Relaxed structures: amorphous Ba10Te90 oxide

A learned potential made each cell by melting and quenching, and DFT then relaxed it at 0 K.

A cell of the glass, with its volume free (Ba3O65Te31), relaxed in r2SCAN+rVV10:
99
Lattice="11.8084 0 0 0 11.8084 0 0 0 11.8084" pbc="T T T"
Te 4.993 3.702 0.189
O 3.043 8.171 0.204
Te 8.352 2.288 0.251
O 6.983 6.526 0.301
O 1.803 10.498 0.354
O 8.927 0.492 0.573
O 3.165 3.757 0.607
O 5.642 8.968 0.597
Te 3.716 9.849 0.77
Te 1.085 0.365 0.91
O 9.998 7.749 1.043
Te 10.908 3.968 1.123
O 0.786 6.892 1.2
O 9.156 3.429 1.742
Te 2.61 6.641 1.678
Te 6.599 7.803 1.739
O 5.746 3.569 1.886
O 11.481 11.259 1.921
O 11.786 2.665 2.055
O 5.274 6.641 2.336
O 2.308 0.251 2.524
O 10.61 5.39 2.603
Te 10.938 7.307 2.578
O 2.968 8.135 2.8
Te 6.948 11.654 3.137
O 7.251 1.681 3.218
O 8.845 11.104 3.21
O 4.633 1.449 3.379
Te 2.703 2.036 3.365
O 1.819 5.748 3.351
O 9.248 7.385 3.647
O 5.781 8.95 3.573
Te 10.578 0.114 3.681
Te 5.697 3.057 3.854
O 3.854 3.735 4.009
Te 8.478 5.561 4.133
Te 4.477 7.848 4.333
O 11.02 10.363 4.482
O 8.582 3.635 4.885
O 6.715 11.306 4.917
O 3.436 9.261 5.015
O 2.38 1.361 5.058
Te 2.438 5.42 5.141
Te 10.478 3.497 5.238
O 10.144 5.486 5.23
Te 1.281 8.977 5.212
O 7.459 6.522 5.403
Ba 8.502 9.226 5.448
O 10.024 0.975 5.611
O 0.956 4.39 5.568
O 5.484 2.277 5.894
O 1.753 7.144 5.877
O 11.237 8.243 5.89
Ba 4.296 11.461 6.032
O 5.434 5.016 6.168
O 5.445 7.944 6.262
O 1.57 10.056 6.643
O 3.203 3.633 6.909
O 10.466 3.278 7.063
Te 11.107 6.809 7.107
Te 1.692 2.381 7.19
Te 6.279 6.522 7.151
Te 5.131 3.477 7.299
O 9.795 10.639 7.404
Te 10.072 0.723 7.513
O 9.344 7.331 7.472
O 7.315 4.031 7.64
O 0.08 0.657 7.852
O 2.947 1.152 8.001
O 4.603 5.975 8.292
O 7.533 9.425 8.299
O 5.131 10.844 8.375
O 0.167 7.929 8.482
O 1.163 3.302 8.806
Te 9.311 9.193 8.942
Te 8.595 3.866 8.981
Ba 1.535 10.557 9.142
O 2.725 8.02 9.181
O 5.495 8.17 9.359
Te 6.044 9.952 9.689
Te 4.085 1.26 9.928
O 3.677 3.21 9.859
O 7.901 5.437 9.868
Te 4.016 6.939 9.87
O 7.607 2.609 10.02
O 9.085 10.802 10.114
O 2.162 5.471 10.248
O 10.669 6.336 10.194
Te 0.355 7.486 10.381
Te 1.879 3.667 10.574
O 8.465 8.118 10.565
O 2.433 1.004 10.692
O 11.329 9.186 10.672
O 4.171 10.466 10.818
O 11.444 11.78 11.147
O 9.961 2.879 11.246
Te 8.814 6.433 11.34
O 5.01 1.801 11.679
Te 10.063 10.69 11.781

A cell of the glass, with its volume free (Ba4O66Te31), relaxed in r2SCAN+rVV10:
101
Lattice="11.7935 0 0 0 11.7935 0 0 0 11.7935" pbc="T T T"
O 7.234 2.326 0.236
Te 11.054 3.577 0.211
O 0.743 9.377 0.278
Te 2.263 1.914 0.44
O 3.486 0.421 0.482
O 5.165 9.526 0.489
Te 8.251 0.893 0.849
Te 10.579 8.03 0.905
Te 2.435 9.721 0.923
O 8.864 7.032 0.982
O 3.948 5.262 1.097
Te 2.051 6.124 1.14
O 0.036 6.655 1.051
O 1.114 0.379 1.153
O 4.727 2.588 1.199
O 9.628 4.287 1.441
Te 8.095 5.339 1.376
O 6.624 11.735 1.357
O 2.778 7.852 1.554
Te 6.733 9.673 1.63
O 11.572 2.606 1.768
O 6.294 7.632 2.341
Te 11.546 0.57 2.497
Te 4.899 4.367 2.524
O 10.57 7.798 2.954
O 5.65 9.994 3.133
O 8.612 10.322 3.076
O 0.549 10.668 3.07
Ba 4.401 0.583 3.378
O 8.568 5.657 3.413
O 3.555 3.482 3.479
O 4.618 5.929 3.728
Te 4.952 7.851 3.67
O 0.726 1.456 3.869
O 6.323 2.357 3.993
Te 0.764 3.538 4.091
Te 9.127 7.588 4.113
O 1.293 8.43 4.35
O 1.403 5.652 4.462
O 9.99 0.214 4.834
O 2.72 10.783 4.805
O 10.846 3.648 4.894
Te 8.668 10.626 4.932
Te 0.938 10.298 4.985
O 10.175 6.32 5.221
O 6.079 7.883 5.199
O 9.877 9.151 5.247
Te 9.044 4.728 5.352
O 1.674 3.115 5.699
Te 1.225 7.049 5.67
O 6.011 0.338 5.824
Te 6.268 2.36 5.837
O 4.233 2.225 5.944
Te 3.6 4.086 5.906
O 5.608 4.263 5.999
O 3.061 7.24 6.112
O 7.896 6.201 6.228
O 0.345 0.3 6.713
Te 10.439 0.979 6.816
Te 3.618 9.236 6.786
Te 6.184 6.652 6.945
O 1.763 9.5 6.95
O 9.546 4.341 7.234
O 9.276 11.354 7.269
O 4.06 11.157 7.485
Te 5.972 11.345 7.659
O 3.216 3.831 7.835
Ba 2.38 1.247 8.032
Te 11.294 4.877 8.026
O 6.669 8.09 7.982
O 10.751 6.675 8.164
O 9.446 8.754 8.28
O 6.085 1.223 8.43
O 1.504 5.979 8.511
O 3.681 8.66 8.592
O 6.85 5.309 8.7
O 10.714 1.321 8.885
O 4.279 5.892 9.306
Te 8.691 10.244 9.33
Ba 8.285 2.87 9.376
Te 9.185 7.234 9.424
Ba 0.909 8.641 9.383
Te 2.704 4.913 9.477
O 10.688 4.345 9.681
O 1.164 11.479 9.731
O 10.518 10.413 9.803
O 5.511 10.632 9.751
O 5.645 3.547 10.346
Te 4.885 8.985 10.31
Te 11.383 0.337 10.424
Te 6.051 5.411 10.386
O 8.261 8.785 10.528
O 3.37 2.298 10.615
O 10.613 7.456 10.675
O 0.8 2.206 10.925
O 3.067 9.408 10.907
O 8.445 11.792 11.006
O 7.927 5.045 11.137
O 2.165 6.35 11.094
Te 5.179 1.804 11.336
O 9.845 2.311 11.416

A cell of the glass, with its volume free (Ba3O65Te31), relaxed in r2SCAN+rVV10:
99
Lattice="11.6439 0 0 0 11.6439 0 0 0 11.6439" pbc="T T T"
O 5.365 8.227 0.071
O 3.538 10.391 0.061
Te 7.203 7.806 0.209
O 4.549 1.734 0.283
O 6.839 5.998 0.31
Te 0.809 3.5 0.63
O 6.851 2.959 0.719
Te 6.448 1.113 0.812
O 10.657 2.681 0.75
Ba 0.405 7.5 0.936
Ba 4.264 5.734 1.041
O 2.828 8.099 1.268
Ba 8.882 4.715 1.481
O 0.048 4.941 1.745
Te 3.54 9.627 1.945
Te 9.201 9.833 2.138
O 1.956 10.786 2.125
O 7.996 1.079 2.318
O 7.051 10.125 2.345
O 11.207 9.747 2.405
O 5.518 0.754 2.489
O 1.703 3.45 2.906
O 9.049 8.121 2.915
O 1.927 6.217 3.181
O 11.628 0.839 3.257
O 4.481 3.937 3.256
O 4.548 7.154 3.303
O 10.475 3.468 3.503
O 6.762 5.294 3.454
O 10.616 6.252 3.48
Te 0.708 10.818 3.638
Te 7.121 11.559 3.587
Te 3.296 2.287 3.663
Te 0.488 4.761 3.687
O 9.076 10.782 3.773
Te 6.222 3.428 3.934
O 2.621 8.916 3.938
Te 6.435 7.207 4.096
Te 2.959 7.157 4.544
O 2.449 0.405 4.604
Te 10.099 1.946 4.552
O 4.96 1.993 4.768
Te 9.982 7.493 4.769
O 6.398 9.363 4.998
O 8.244 6.919 5.206
O 2.663 3.113 5.299
O 8.629 2.962 5.529
O 1.01 7.21 5.632
O 11.52 2.428 5.736
O 6.238 4.026 5.772
O 5.665 6.873 5.783
Te 3.518 11.052 5.874
O 10.364 6.092 6.268
O 10.633 0.071 6.489
O 8.12 10.768 6.505
O 1.913 10.379 6.585
Te 7.873 4.37 6.753
Te 0.521 5.81 6.829
Te 6.845 9.326 6.818
Te 3.804 2.945 6.936
O 3.648 5.252 7.033
O 3.632 0.889 7.052
Te 0.368 1.197 7.259
O 3.251 8.124 7.34
O 5.432 10.457 7.37
Te 4.886 6.395 7.849
O 2.289 3.025 8.02
O 7.7 3.047 8.101
O 6.412 5.237 8.052
O 9.577 9.144 8.053
Te 9.356 10.992 8.06
Te 1.816 8.981 8.176
O 10.909 2.264 8.33
O 0.52 6.732 8.426
Te 6.308 0.514 8.601
O 0.022 11.085 8.796
O 2.854 10.448 9.017
O 4.84 2.375 9.087
O 7.464 10.708 9.072
Te 2.338 4.873 9.697
O 4.11 5.679 9.677
Te 9.7 7.604 9.759
O 5.067 11.601 9.922
Te 7.053 3.533 10.007
O 7.76 8.044 9.993
O 2.538 8.212 10.032
O 7.268 1.589 10.06
Te 4.086 9.402 10.155
Te 3.634 1.535 10.284
Te 10.44 2.242 10.411
O 0.028 3.846 10.475
O 8.78 4.02 10.471
O 10.858 8.91 10.513
O 0.549 1.286 10.675
O 3.046 3.417 10.735
Te 0.092 10.973 10.703
O 10.002 11.523 11.031
O 1.817 5.424 11.49
O 9.579 6.888 11.532

A cell of the glass, with its volume free (Ba4O66Te31), relaxed in r2SCAN+rVV10:
101
Lattice="11.8058 0 0 0 11.8058 0 0 0 11.8058" pbc="T T T"
O 7.955 7.488 0.059
O 2.079 1.01 0.17
O 6.659 5.094 0.505
Te 10.012 7.039 0.602
O 9.007 10.119 0.592
O 1.634 3.664 0.674
O 5.18 7.227 0.665
O 7.358 0.615 0.933
O 0.13 6.056 0.914
Te 2.34 7.787 0.885
O 0.901 8.987 0.86
O 8.258 3.407 0.956
Te 5.495 1.619 1.236
O 10.824 3.63 1.156
O 11.683 1.15 1.536
Te 9.933 1.944 1.471
O 3.577 9.054 1.592
Te 7.568 10.687 1.612
O 3.723 2.373 1.694
O 4.821 11.669 1.659
Te 1.834 2.016 1.844
O 9.232 5.967 2.017
Te 7.406 4.988 2.326
Te 5.355 8.061 2.415
Te 11.734 9.848 2.555
O 1.915 11.765 2.665
O 5.428 4.5 2.796
O 6.878 6.805 2.813
O 9.012 11.562 2.837
O 10.854 8.27 2.942
O 3.983 6.929 3.087
O 6.128 1.622 3.227
O 9.874 2.496 3.285
O 1.493 9.382 3.551
Te 11.063 4.22 3.907
Te 4.006 5.008 3.884
Te 2.957 10.836 3.904
O 3.671 0.857 4.377
O 11.097 10.668 4.426
Ba 8.992 7.452 4.534
O 0.357 5.847 4.551
O 5.768 8.446 4.748
Te 9.374 11.428 4.72
Te 5.301 1.748 4.912
O 9.507 4.747 4.863
O 4.27 3.325 5.022
O 8.43 9.904 5.085
O 11.708 3.203 5.349
O 6.961 3.39 5.303
O 4.736 5.874 5.4
Te 0.745 0.873 5.597
Te 0.902 7.323 5.597
O 1.947 11.094 5.601
Te 8.673 2.943 5.925
Te 4.41 7.994 5.923
O 11.082 7.659 6.427
O 7.88 1.126 6.718
O 4.49 9.976 6.654
O 11.358 0.262 6.857
O 1.786 1.871 6.879
Te 1.605 3.885 6.857
O 1.74 6.31 6.955
O 8.195 7.271 7.064
O 5.378 7.469 7.449
O 8.586 3.893 7.504
Te 7.241 8.797 7.501
Ba 5.974 4.781 7.552
O 0.284 4.011 8.108
O 3.148 4.029 8.149
O 2.371 9.055 8.125
O 8.755 10.007 8.111
Te 3.385 10.66 8.077
Te 6.726 0.718 8.167
O 5.706 2.23 8.195
Ba 11.506 9.724 8.193
Ba 10.116 5.928 8.48
Te 2.37 7.137 9.216
Te 10.087 1.531 9.25
O 0.569 7.312 9.381
O 7.23 8.407 9.392
O 4.657 10.364 9.44
O 8.031 1.173 9.475
O 1.547 11.25 9.71
O 10.204 11.542 9.921
O 7.691 5.095 9.984
Te 3.246 3.779 10.071
Te 8.582 9.884 10.143
O 4.913 4.525 10.165
O 9.983 8.69 10.158
O 11.731 1.69 10.411
O 2.258 5.384 10.445
O 9.485 2.93 10.512
Te 7.601 3.445 10.936
O 2.798 8.167 10.859
O 5.045 0.828 11.118
O 10.013 5.669 11.129
Te 6.47 6.662 11.087
Te 0.589 0.016 11.187
Te 0.061 4.497 11.618
Te 4.483 10.856 11.557
O 6.176 10.036 11.803

A cell of the glass, with its volume free (Ba3O65Te31), relaxed in r2SCAN+rVV10:
99
Lattice="11.8484 0 0 0 11.8484 0 0 0 11.8484" pbc="T T T"
Te 6.235 1.365 0.027
O 2.899 10 0.012
O 0.641 5.407 0.202
O 10.018 6.931 0.269
O 5.522 9.464 0.639
O 7.925 2.526 0.77
O 3.272 4.462 0.773
O 2.636 7.149 0.852
Te 2.861 2.243 0.969
Te 7.364 9.854 0.976
O 10.479 3.614 1.129
Te 4.071 10.925 1.192
O 6.876 0.018 1.263
Te 9.622 1.86 1.302
O 0.955 2.395 1.354
O 2.543 0.377 1.479
O 5.121 1.934 1.517
O 9.816 10.87 1.537
O 7.436 7.824 1.593
Te 11.251 7.29 1.731
Te 4.283 7.322 2.063
Te 0.197 4.067 2.231
O 0.286 9.779 2.495
O 10.759 5.715 2.654
O 3.268 8.773 2.676
O 10.004 8.248 2.82
O 3.093 2.895 2.851
O 7.309 9.944 2.905
Te 4.521 4.208 3.137
O 3.571 5.974 3.238
Te 10.481 10.393 3.208
O 7.241 5.829 3.327
O 11.392 0.315 3.431
Te 7.392 7.899 3.502
O 11.322 3.082 3.696
O 5.52 7.867 3.674
Ba 6.241 0.541 3.786
Te 8.167 4.225 3.772
O 1.047 7.424 3.864
O 6.569 3.271 3.95
Te 1.811 9.172 4.116
O 3.907 11.213 4.253
Te 0.737 1.445 4.419
O 4.209 4.196 4.988
O 8.314 1.321 5.168
Te 11.282 7.368 5.311
O 0.108 9.166 5.39
O 1.616 0.025 5.648
O 8.518 4.558 5.574
O 4.116 1.615 5.685
O 2.927 8.639 5.699
O 1.682 3.208 5.79
O 11.389 1.574 5.904
Te 3.512 11.571 5.997
O 5.873 11.235 6.17
Te 3.363 3.176 6.536
O 6.609 8.494 6.49
Te 7.725 2.253 6.622
O 0.496 6.577 6.637
O 9.956 8.154 6.612
O 8.505 10.486 6.576
Te 11.088 3.389 6.73
Te 4.34 7.637 6.675
O 9.481 2.546 7.396
Te 6.699 10.136 7.404
Te 10.058 9.948 7.514
O 2.907 6.691 7.646
Ba 8.117 6.402 7.687
O 4.381 9.123 7.834
O 7.598 0.892 8.024
O 2.821 1.822 8.027
O 10.367 4.897 8.061
O 0.168 2.834 8.307
Te 1.314 7.551 8.277
O 6.621 4.044 8.413
O 5.506 6.552 8.415
Te 1.165 1.081 8.617
O 8.968 9.095 8.814
O 10.028 11.627 9.01
O 2.255 10.787 9.19
Te 5.246 4.898 9.257
O 0.87 6.037 9.279
O 10.22 6.992 9.479
Te 8.836 1.101 9.608
Te 10.828 5.197 9.854
O 2.552 8.093 9.898
Te 3.555 9.702 9.912
O 1.316 1.449 10.39
O 8.851 4.818 10.354
O 11.482 9.114 10.434
O 7.638 0.065 10.611
O 7.727 7.297 10.584
Te 9.738 8.513 10.642
O 6.057 5.173 11.01
O 4.708 0.072 11.498
O 10.19 1.211 11.516
Te 2.399 5.718 11.507
Te 7.833 5.786 11.648
Ba 0.368 11.247 11.846

A cell of the glass, with its volume free (Ba4O66Te31), relaxed in r2SCAN+rVV10:
101
Lattice="11.9573 0 0 0 11.9573 0 0 0 11.9573" pbc="T T T"
O 4.53 3.599 0.104
Te 8.58 6.764 0.099
Te 6.592 3.173 0.307
O 1.843 3.952 0.347
O 6.994 11.508 0.507
O 9.927 11.176 0.571
Te 5.393 6.543 0.665
O 9.311 8.34 0.77
Te 4.881 11.534 0.977
Te 3.227 2.877 1.268
O 11.332 3.303 1.33
Te 0.329 4.868 1.282
O 5.031 1.373 1.485
O 5.324 8.404 1.616
Te 8.38 10.97 1.689
O 2.757 11.785 1.684
O 6.784 3.557 2.104
O 7.89 6.416 2.124
O 2.201 6.667 2.129
O 3.806 4.535 2.387
Te 1.286 8.36 2.37
O 8.645 0.671 2.503
O 10.599 5.886 2.578
O 2.938 9.211 2.645
O 5.311 10.873 2.693
Ba 9.318 3.378 2.905
O 1.112 4.385 3.018
O 0.738 10.285 3.192
Te 9.242 6.936 3.388
Te 4.917 8.655 3.433
Te 2.354 11.328 3.451
O 1.132 0.924 3.569
Te 2.656 5.358 3.674
O 4.626 6.812 3.727
Te 6.622 0.915 3.981
O 6.909 8.593 4.046
O 0.908 7.695 4.144
Te 11.342 0.668 4.374
Ba 6.16 4.854 4.391
O 3.27 3.483 4.646
O 8.695 5.604 4.56
O 10.97 2.413 4.764
O 7.514 11.317 4.833
O 7.492 2.313 4.873
O 5.089 0.747 5.094
Te 0.325 8.801 5.673
O 2.165 9.527 5.694
Te 7.126 9.59 5.691
O 10.985 7.216 5.829
O 8.893 9.175 5.826
O 11.799 0.062 6.105
O 2.61 1.229 6.138
O 1.109 5.228 6.052
Te 11.247 5.369 6.214
Te 2.879 3.182 6.455
O 4.143 4.934 6.625
Te 3.135 7.925 6.735
Te 4.276 0.439 6.888
O 5.856 7.022 6.924
Te 9.717 11.265 6.974
O 4.573 2.387 7.138
O 6.822 4.456 7.075
O 1.197 7.913 7.231
Te 7.772 2.825 7.427
O 9.419 3.679 7.525
O 6.174 0.507 7.839
O 3.854 9.338 7.761
Te 5.342 5.581 7.932
O 10.889 10.092 7.852
O 8.143 10.655 8.016
O 9.864 0.85 8.126
O 11.144 5.786 8.149
Te 11.422 2.173 8.193
O 3.476 6.938 8.473
O 3.363 0.599 8.828
Ba 1.453 10.628 8.759
O 0.924 3.768 8.979
Te 9.753 8.416 9.003
O 0.529 1.051 9.15
O 7.653 2.93 9.386
Te 6.945 11.705 9.407
Te 0.557 5.518 9.51
Te 4.503 8.48 9.642
O 5.88 10.235 9.66
O 10.48 2.615 9.876
O 11.397 8.192 9.939
Te 3.959 1.98 9.973
O 8.75 7.19 10.079
Te 9.186 4.008 10.15
O 9.495 9.833 10.309
O 3.103 9.341 10.39
O 5.456 1.003 10.533
O 11.259 5.127 10.84
O 0.134 10.876 10.937
O 4.251 6.96 11.229
O 2.865 1.553 11.459
O 6.644 4.981 11.607
Te 10.946 9.603 11.622
Ba 0.148 1.321 11.759
O 6.839 7.515 11.787
O 8.816 3.344 11.862
